Relaxed crystal structures

SiC (P63/mmc), relaxed in r2SCAN:
{"group": "P6_3/mmc", "cell": {"a": 3.076, "c": 41.003}, "sites": [["Si", "4e", 0, 0, 0.029], ["C", "4f", "1/3", "2/3", 0.0446], ["Si", "4f", "1/3", "2/3", 0.0908], ["C", "4e", 0, 0, 0.1063], ["Si", "4e", 0, 0, 0.1524], ["C", "4f", "1/3", "2/3", 0.1678], ["Si", "4f", "1/3", "2/3", 0.2139], ["C", "4e", 0, 0, 0.23]]}

SiC (P3m1), relaxed in r2SCAN:
{"group": "P3m1", "cell": {"a": 3.08, "c": 15.398}, "sites": [["C", "1a", 0, 0, 0], ["Si", "1b", "1/3", "2/3", 0.0413], ["Si", "1b", "1/3", "2/3", 0.1959], ["C", "1c", "2/3", "1/3", 0.2389], ["C", "1c", "2/3", "1/3", 0.3445], ["Si", "1a", 0, 0, 0.3865], ["C", "1a", 0, 0, 0.5094], ["Si", "1c", "2/3", "1/3", 0.5499], ["C", "1c", "2/3", "1/3", 0.6726], ["Si", "1b", "1/3", "2/3", 0.7133], ["C", "1b", "1/3", "2/3", 0.8359], ["Si", "1a", 0, 0, 0.8768]]}

SiC (P3m1), relaxed in r2SCAN:
{"group": "P3m1", "cell": {"a": 3.078, "c": 20.44}, "sites": [["C", "1b", "1/3", "2/3", 0], ["Si", "1a", 0, 0, 0.0311], ["Si", "1a", 0, 0, 0.148], ["C", "1b", "1/3", "2/3", 0.1805], ["C", "1b", "1/3", "2/3", 0.2599], ["Si", "1c", "2/3", "1/3", 0.2916], ["C", "1c", "2/3", "1/3", 0.3842], ["Si", "1b", "1/3", "2/3", 0.4147], ["C", "1b", "1/3", "2/3", 0.5071], ["Si", "1a", 0, 0, 0.538], ["C", "1a", 0, 0, 0.6306], ["Si", "1b", "1/3", "2/3", 0.6612], ["C", "1b", "1/3", "2/3", 0.7536], ["Si", "1c", "2/3", "1/3", 0.7845], ["C", "1c", "2/3", "1/3", 0.8771], ["Si", "1b", "1/3", "2/3", 0.9077]]}

SiC (R3m), relaxed in r2SCAN:
{"group": "R3m", "cell": {"a": 3.078, "c": 61.402}, "sites": [["C", "3a", 0, 0, 0], ["Si", "3a", 0, 0, 0.3437], ["Si", "3a", 0, 0, 0.3825], ["C", "3a", 0, 0, 0.7266], ["C", "3a", 0, 0, 0.7531], ["Si", "3a", 0, 0, 0.0969], ["C", "3a", 0, 0, 0.1278], ["Si", "3a", 0, 0, 0.8047], ["C", "3a", 0, 0, 0.8355], ["Si", "3a", 0, 0, 0.1791], ["C", "3a", 0, 0, 0.21], ["Si", "3a", 0, 0, 0.8869], ["C", "3a", 0, 0, 0.9177], ["Si", "3a", 0, 0, 0.2613], ["C", "3a", 0, 0, 0.2922], ["Si", "3a", 0, 0, 0.9691]]}

SiC (P3m1), relaxed in r2SCAN:
{"group": "P3m1", "cell": {"a": 3.078, "c": 68.313}, "sites": [["C", "1a", 0, 0, 0], ["Si", "1b", "1/3", "2/3", 0.0093], ["Si", "1b", "1/3", "2/3", 0.0442], ["C", "1c", "2/3", "1/3", 0.0539], ["C", "1c", "2/3", "1/3", 0.0777], ["Si", "1a", 0, 0, 0.0872], ["C", "1a", 0, 0, 0.1148], ["Si", "1c", "2/3", "1/3", 0.1241], ["C", "1c", "2/3", "1/3", 0.1518], ["Si", "1a", 0, 0, 0.1609], ["C", "1a", 0, 0, 0.1886], ["Si", "1b", "1/3", "2/3", 0.1978], ["C", "1b", "1/3", "2/3", 0.2255], ["Si", "1a", 0, 0, 0.2347], ["C", "1a", 0, 0, 0.2623], ["Si", "1c", "2/3", "1/3", 0.2716], ["C", "1c", "2/3", "1/3", 0.2993], ["Si", "1a", 0, 0, 0.3084], ["C", "1a", 0, 0, 0.3361], ["Si", "1b", "1/3", "2/3", 0.3453], ["C", "1b", "1/3", "2/3", 0.373], ["Si", "1a", 0, 0, 0.3822], ["C", "1a", 0, 0, 0.4098], ["Si", "1c", "2/3", "1/3", 0.419], ["C", "1c", "2/3", "1/3", 0.4468], ["Si", "1a", 0, 0, 0.4559], ["C", "1a", 0, 0, 0.4836], ["Si", "1b", "1/3", "2/3", 0.4928], ["C", "1b", "1/3", "2/3", 0.5205], ["Si", "1a", 0, 0, 0.5297], ["C", "1a", 0, 0, 0.5573], ["Si", "1c", "2/3", "1/3", 0.5665], ["C", "1c", "2/3", "1/3", 0.5943], ["Si", "1a", 0, 0, 0.6034], ["C", "1a", 0, 0, 0.6311], ["Si", "1b", "1/3", "2/3", 0.6403], ["C", "1b", "1/3", "2/3", 0.668], ["Si", "1a", 0, 0, 0.6772], ["C", "1a", 0, 0, 0.7048], ["Si", "1c", "2/3", "1/3", 0.714], ["C", "1c", "2/3", "1/3", 0.7418], ["Si", "1a", 0, 0, 0.7509], ["C", "1a", 0, 0, 0.7786], ["Si", "1b", "1/3", "2/3", 0.7878], ["C", "1b", "1/3", "2/3", 0.8155], ["Si", "1a", 0, 0, 0.8247], ["C", "1a", 0, 0, 0.8523], ["Si", "1c", "2/3", "1/3", 0.8615], ["C", "1c", "2/3", "1/3", 0.8893], ["Si", "1a", 0, 0, 0.8984], ["C", "1a", 0, 0, 0.9261], ["Si", "1b", "1/3", "2/3", 0.9353], ["C", "1b", "1/3", "2/3", 0.963], ["Si", "1a", 0, 0, 0.9722]]}

Si7B5C7 (Cm), relaxed in r2SCAN:
{"group": "Cm", "cell": {"a": 10.579, "b": 6.159, "c": 11.729, "beta": 89.49}, "sites": [["B", "2a", 0.0956, 0, 0.1173], ["B", "4b", 0.9469, 0.1499, 0.1193], ["B", "2a", 0.8935, 0, 0.8946], ["B", "4b", 0.042, 0.1465, 0.8916], ["B", "4b", 0.0747, 0.2348, 0.0297], ["B", "4b", 0.9141, 0.2341, 0.9796], ["C", "2a", 0.8454, 0, 0.0344], ["C", "2a", 0.143, 0, 0.9776], ["Si", "2a", 0.669, 0, 0.0818], ["Si", "2a", 0.3189, 0, 0.9304], ["C", "2a", 0.16, 0, 0.24], ["C", "4b", 0.9155, 0.2425, 0.2424], ["C", "2a", 0.665, 0, 0.2447], ["Si", "2a", 0.8291, 0, 0.3035], ["Si", "4b", 0.0814, 0.252, 0.301], ["Si", "2a", 0.3305, 0, 0.2842], ["C", "2a", 0.8276, 0, 0.4626], ["C", "4b", 0.0795, 0.252, 0.461], ["C", "2a", 0.3291, 0, 0.4504], ["Si", "2a", 0.1631, 0, 0.51], ["Si", "4b", 0.9106, 0.2525, 0.5114], ["Si", "2a", 0.6612, 0, 0.5186], ["C", "2a", 0.1606, 0, 0.6694], ["C", "4b", 0.9088, 0.2515, 0.6721], ["C", "2a", 0.6592, 0, 0.6842], ["Si", "2a", 0.8287, 0, 0.7308], ["Si", "4b", 0.0748, 0.2438, 0.7288], ["Si", "2a", 0.3249, 0, 0.7263]]}

BeSi2C3 (P63/mmc), relaxed in r2SCAN:
{"group": "P6_3/mmc", "cell": {"a": 3.107, "c": 13.213}, "sites": [["C", "4e", 0, 0, 0.0616], ["Si", "4f", "1/3", "2/3", 0.1116], ["C", "2c", "1/3", "2/3", 0.25], ["Be", "2b", 0, 0, 0.25]]}

GeSi7C8 (R3m), relaxed in r2SCAN:
{"group": "R3m", "cell": {"a": 3.094, "c": 61.704}, "sites": [["C", "3a", 0, 0, 0], ["Ge", "3a", 0, 0, 0.3452], ["Si", "3a", 0, 0, 0.3844], ["C", "3a", 0, 0, 0.7284], ["C", "3a", 0, 0, 0.7548], ["Si", "3a", 0, 0, 0.0986], ["C", "3a", 0, 0, 0.1292], ["Si", "3a", 0, 0, 0.8061], ["C", "3a", 0, 0, 0.8367], ["Si", "3a", 0, 0, 0.1803], ["C", "3a", 0, 0, 0.2109], ["Si", "3a", 0, 0, 0.8878], ["C", "3a", 0, 0, 0.9185], ["Si", "3a", 0, 0, 0.262], ["C", "3a", 0, 0, 0.2927], ["Si", "3a", 0, 0, 0.9695]]}

AlSiC2 (P-3m1), relaxed in r2SCAN:
{"group": "P-3m1", "cell": {"a": 3.258, "c": 9.223}, "sites": [["C", "2c", 0, 0, 0.0883], ["Si", "2d", "1/3", "2/3", 0.1582], ["C", "2d", "1/3", "2/3", 0.3611], ["Al", "2d", "1/3", "2/3", 0.5983]]}

GeSi39C40 (P3m1), relaxed in r2SCAN:
{"group": "P3m1", "cell": {"a": 3.081, "c": 101.203}, "sites": [["C", "1a", 0, 0, 0], ["Ge", "1b", "1/3", "2/3", 0.0072], ["Si", "1b", "1/3", "2/3", 0.0312], ["C", "1c", "2/3", "1/3", 0.0378], ["C", "1c", "2/3", "1/3", 0.054], ["Si", "1b", "1/3", "2/3", 0.0605], ["C", "1b", "1/3", "2/3", 0.0792], ["Si", "1c", "2/3", "1/3", 0.0854], ["C", "1c", "2/3", "1/3", 0.1041], ["Si", "1b", "1/3", "2/3", 0.1103], ["C", "1b", "1/3", "2/3", 0.129], ["Si", "1a", 0, 0, 0.1352], ["C", "1a", 0, 0, 0.1539], ["Si", "1b", "1/3", "2/3", 0.1601], ["C", "1b", "1/3", "2/3", 0.1787], ["Si", "1c", "2/3", "1/3", 0.185], ["C", "1c", "2/3", "1/3", 0.2037], ["Si", "1b", "1/3", "2/3", 0.2098], ["C", "1b", "1/3", "2/3", 0.2285], ["Si", "1a", 0, 0, 0.2347], ["C", "1a", 0, 0, 0.2535], ["Si", "1b", "1/3", "2/3", 0.2596], ["C", "1b", "1/3", "2/3", 0.2783], ["Si", "1c", "2/3", "1/3", 0.2845], ["C", "1c", "2/3", "1/3", 0.3032], ["Si", "1b", "1/3", "2/3", 0.3094], ["C", "1b", "1/3", "2/3", 0.3281], ["Si", "1a", 0, 0, 0.3343], ["C", "1a", 0, 0, 0.353], ["Si", "1b", "1/3", "2/3", 0.3592], ["C", "1b", "1/3", "2/3", 0.3778], ["Si", "1c", "2/3", "1/3", 0.3841], ["C", "1c", "2/3", "1/3", 0.4028], ["Si", "1b", "1/3", "2/3", 0.4089], ["C", "1b", "1/3", "2/3", 0.4276], ["Si", "1a", 0, 0, 0.4338], ["C", "1a", 0, 0, 0.4526], ["Si", "1b", "1/3", "2/3", 0.4587], ["C", "1b", "1/3", "2/3", 0.4774], ["Si", "1c", "2/3", "1/3", 0.4836], ["C", "1c", "2/3", "1/3", 0.5023], ["Si", "1b", "1/3", "2/3", 0.5085], ["C", "1b", "1/3", "2/3", 0.5271], ["Si", "1a", 0, 0, 0.5334], ["C", "1a", 0, 0, 0.5521], ["Si", "1b", "1/3", "2/3", 0.5583], ["C", "1b", "1/3", "2/3", 0.5769], ["Si", "1c", "2/3", "1/3", 0.5832], ["C", "1c", "2/3", "1/3", 0.6019], ["Si", "1b", "1/3", "2/3", 0.608], ["C", "1b", "1/3", "2/3", 0.6267], ["Si", "1a", 0, 0, 0.6329], ["C", "1a", 0, 0, 0.6516], ["Si", "1b", "1/3", "2/3", 0.6578], ["C", "1b", "1/3", "2/3", 0.6765], ["Si", "1c", "2/3", "1/3", 0.6827], ["C", "1c", "2/3", "1/3", 0.7014], ["Si", "1b", "1/3", "2/3", 0.7076], ["C", "1b", "1/3", "2/3", 0.7262], ["Si", "1a", 0, 0, 0.7325], ["C", "1a", 0, 0, 0.7512], ["Si", "1b", "1/3", "2/3", 0.7574], ["C", "1b", "1/3", "2/3", 0.776], ["Si", "1c", "2/3", "1/3", 0.7823], ["C", "1c", "2/3", "1/3", 0.801], ["Si", "1b", "1/3", "2/3", 0.8071], ["C", "1b", "1/3", "2/3", 0.8258], ["Si", "1a", 0, 0, 0.832], ["C", "1a", 0, 0, 0.8507], ["Si", "1b", "1/3", "2/3", 0.8569], ["C", "1b", "1/3", "2/3", 0.8756], ["Si", "1c", "2/3", "1/3", 0.8818], ["C", "1c", "2/3", "1/3", 0.9005], ["Si", "1b", "1/3", "2/3", 0.9067], ["C", "1b", "1/3", "2/3", 0.9253], ["Si", "1a", 0, 0, 0.9316], ["C", "1a", 0, 0, 0.9503], ["Si", "1b", "1/3", "2/3", 0.9565], ["C", "1b", "1/3", "2/3", 0.9752], ["Si", "1a", 0, 0, 0.9814]]}

GeSi35C36 (P3m1), relaxed in r2SCAN:
{"group": "P3m1", "cell": {"a": 3.081, "c": 91.1}, "sites": [["C", "1a", 0, 0, 0], ["Ge", "1b", "1/3", "2/3", 0.008], ["Si", "1b", "1/3", "2/3", 0.0346], ["C", "1c", "2/3", "1/3", 0.0419], ["C", "1c", "2/3", "1/3", 0.0597], ["Si", "1a", 0, 0, 0.0668], ["C", "1a", 0, 0, 0.0876], ["Si", "1c", "2/3", "1/3", 0.0945], ["C", "1c", "2/3", "1/3", 0.1153], ["Si", "1a", 0, 0, 0.1222], ["C", "1a", 0, 0, 0.143], ["Si", "1c", "2/3", "1/3", 0.1498], ["C", "1c", "2/3", "1/3", 0.1706], ["Si", "1b", "1/3", "2/3", 0.1775], ["C", "1b", "1/3", "2/3", 0.1983], ["Si", "1c", "2/3", "1/3", 0.2052], ["C", "1c", "2/3", "1/3", 0.226], ["Si", "1b", "1/3", "2/3", 0.2328], ["C", "1b", "1/3", "2/3", 0.2535], ["Si", "1a", 0, 0, 0.2605], ["C", "1a", 0, 0, 0.2813], ["Si", "1b", "1/3", "2/3", 0.2881], ["C", "1b", "1/3", "2/3", 0.3088], ["Si", "1c", "2/3", "1/3", 0.3158], ["C", "1c", "2/3", "1/3", 0.3366], ["Si", "1b", "1/3", "2/3", 0.3434], ["C", "1b", "1/3", "2/3", 0.3641], ["Si", "1a", 0, 0, 0.371], ["C", "1a", 0, 0, 0.3918], ["Si", "1b", "1/3", "2/3", 0.3987], ["C", "1b", "1/3", "2/3", 0.4194], ["Si", "1c", "2/3", "1/3", 0.4263], ["C", "1c", "2/3", "1/3", 0.4471], ["Si", "1b", "1/3", "2/3", 0.454], ["C", "1b", "1/3", "2/3", 0.4747], ["Si", "1a", 0, 0, 0.4816], ["C", "1a", 0, 0, 0.5024], ["Si", "1b", "1/3", "2/3", 0.5093], ["C", "1b", "1/3", "2/3", 0.53], ["Si", "1c", "2/3", "1/3", 0.5369], ["C", "1c", "2/3", "1/3", 0.5577], ["Si", "1b", "1/3", "2/3", 0.5646], ["C", "1b", "1/3", "2/3", 0.5853], ["Si", "1a", 0, 0, 0.5922], ["C", "1a", 0, 0, 0.613], ["Si", "1b", "1/3", "2/3", 0.6199], ["C", "1b", "1/3", "2/3", 0.6406], ["Si", "1c", "2/3", "1/3", 0.6475], ["C", "1c", "2/3", "1/3", 0.6683], ["Si", "1b", "1/3", "2/3", 0.6752], ["C", "1b", "1/3", "2/3", 0.6959], ["Si", "1a", 0, 0, 0.7028], ["C", "1a", 0, 0, 0.7236], ["Si", "1b", "1/3", "2/3", 0.7304], ["C", "1b", "1/3", "2/3", 0.7512], ["Si", "1c", "2/3", "1/3", 0.7581], ["C", "1c", "2/3", "1/3", 0.7789], ["Si", "1b", "1/3", "2/3", 0.7857], ["C", "1b", "1/3", "2/3", 0.8065], ["Si", "1a", 0, 0, 0.8134], ["C", "1a", 0, 0, 0.8342], ["Si", "1b", "1/3", "2/3", 0.841], ["C", "1b", "1/3", "2/3", 0.8618], ["Si", "1c", "2/3", "1/3", 0.8687], ["C", "1c", "2/3", "1/3", 0.8895], ["Si", "1b", "1/3", "2/3", 0.8963], ["C", "1b", "1/3", "2/3", 0.9171], ["Si", "1a", 0, 0, 0.924], ["C", "1a", 0, 0, 0.9448], ["Si", "1b", "1/3", "2/3", 0.9517], ["C", "1b", "1/3", "2/3", 0.9725], ["Si", "1a", 0, 0, 0.9794]]}

GeSi35C36 (P3m1), relaxed in r2SCAN:
{"group": "P3m1", "cell": {"a": 9.245, "c": 10.091}, "sites": [["Ge", "1a", 0, 0, 0.0008], ["Si", "1b", "1/3", "2/3", -0.0002], ["Si", "1c", "2/3", "1/3", 0], ["Si", "6e", 0.3345, 0.0002, -0.0001], ["C", "1a", 0, 0, 0.1946], ["C", "1b", "1/3", "2/3", 0.1872], ["C", "1c", "2/3", "1/3", 0.1874], ["C", "6e", 0.3332, -0.0001, 0.1875], ["Si", "3d", 0.1115, 0.8885, 0.2517], ["Si", "3d", 0.4444, 0.5556, 0.2499], ["Si", "3d", 0.7778, 0.2222, 0.2501], ["C", "3d", 0.1114, 0.8886, 0.4392], ["C", "3d", 0.4444, 0.5556, 0.4378], ["C", "3d", 0.7778, 0.2222, 0.4381], ["Si", "1a", 0, 0, 0.5006], ["Si", "1b", "1/3", "2/3", 0.4998], ["Si", "1c", "2/3", "1/3", 0.5], ["Si", "6e", 0.3336, -0.0001, 0.5001], ["C", "1a", 0, 0, 0.6884], ["C", "1b", "1/3", "2/3", 0.6873], ["C", "1c", "2/3", "1/3", 0.6875], ["C", "6e", 0.3337, -0.0001, 0.687], ["Si", "3d", 0.2222, 0.7778, 0.7499], ["Si", "3d", 0.5555, 0.4445, 0.7501], ["Si", "3d", 0.8883, 0.1117, 0.7492], ["C", "3d", 0.2221, 0.7779, 0.938], ["C", "3d", 0.5556, 0.4444, 0.9381], ["C", "3d", 0.8852, 0.1148, 0.936]]}
